Relaxed structures: Nb2WS5Se

Sheets with different numbers of (001) layers were taken from layered Nb2WS5Se, stacked as in the bulk. Indices refer to the conventional cell of the ordered crystal (Cm). Each sheet stands free in vacuum, and its atoms and in-plane lattice relaxed.

A sheet of Nb2WS5Se (Cm), 1 layer, relaxed in r2SCAN+D3(BJ):
9
Lattice="5.7289 -0.0009 0 -2.8543 4.9672 0 0 0 16.3091" pbc="T T F"
Se 1.434 2.477 6.52
S 4.356 0.857 6.698
S -1.426 4.205 6.698
W 0.485 0.839 8.235
Nb 3.382 2.517 8.24
Nb 0.498 4.186 8.24
S 1.43 2.471 9.737
S 4.362 0.858 9.786
S -1.428 4.21 9.786

A sheet of Nb2WS5Se (Cm), 1 layer, relaxed in rVV10:
9
Lattice="5.7965 -0.0008 0 -2.8879 5.0258 0 0 0 16.3091" pbc="T T F"
Se 1.452 2.509 6.487
S 4.405 0.867 6.677
S -1.442 4.252 6.677
W 0.491 0.848 8.236
Nb 3.423 2.547 8.242
Nb 0.503 4.236 8.242
S 4.411 0.868 9.81
S 1.448 2.502 9.757
S -1.444 4.257 9.81

A sheet of Nb2WS5Se (Cm), 2 layers, relaxed in r2SCAN+D3(BJ):
18
Lattice="5.7225 -0.0002 0 -2.8506 4.962 0 0 0 22.4834" pbc="T T F"
Se 1.43 2.471 6.538
S 4.351 0.854 6.712
S -1.427 4.198 6.712
W 0.483 0.835 8.257
Nb 3.377 2.512 8.257
Nb 0.496 4.179 8.257
S 4.352 0.855 9.801
S 1.428 2.468 9.755
S -1.426 4.199 9.801
Se 0.501 0.865 12.688
S 3.365 2.585 12.852
S 0.565 4.205 12.852
Nb 2.447 0.902 14.396
Nb -0.437 2.571 14.396
W 2.423 4.186 14.385
S 0.495 0.855 15.897
S 3.362 2.593 15.945
S 0.574 4.207 15.945

A sheet of Nb2WS5Se (Cm), 2 layers, relaxed in rVV10:
18
Lattice="5.7939 -0.0003 0 -2.8862 5.0239 0 0 0 22.4834" pbc="T T F"
Se 1.451 2.507 6.481
S 4.405 0.867 6.668
S -1.442 4.252 6.668
W 0.491 0.848 8.235
Nb 3.421 2.546 8.234
Nb 0.503 4.235 8.234
S 4.405 0.869 9.802
S 1.449 2.504 9.753
S -1.441 4.252 9.802
Se 0.507 0.876 12.679
S 3.406 2.612 12.854
S 0.568 4.254 12.854
Nb 2.477 0.91 14.423
Nb -0.445 2.601 14.423
W 2.451 4.234 14.41
S 0.5 0.864 15.94
S 3.403 2.621 15.993
S 0.578 4.256 15.993
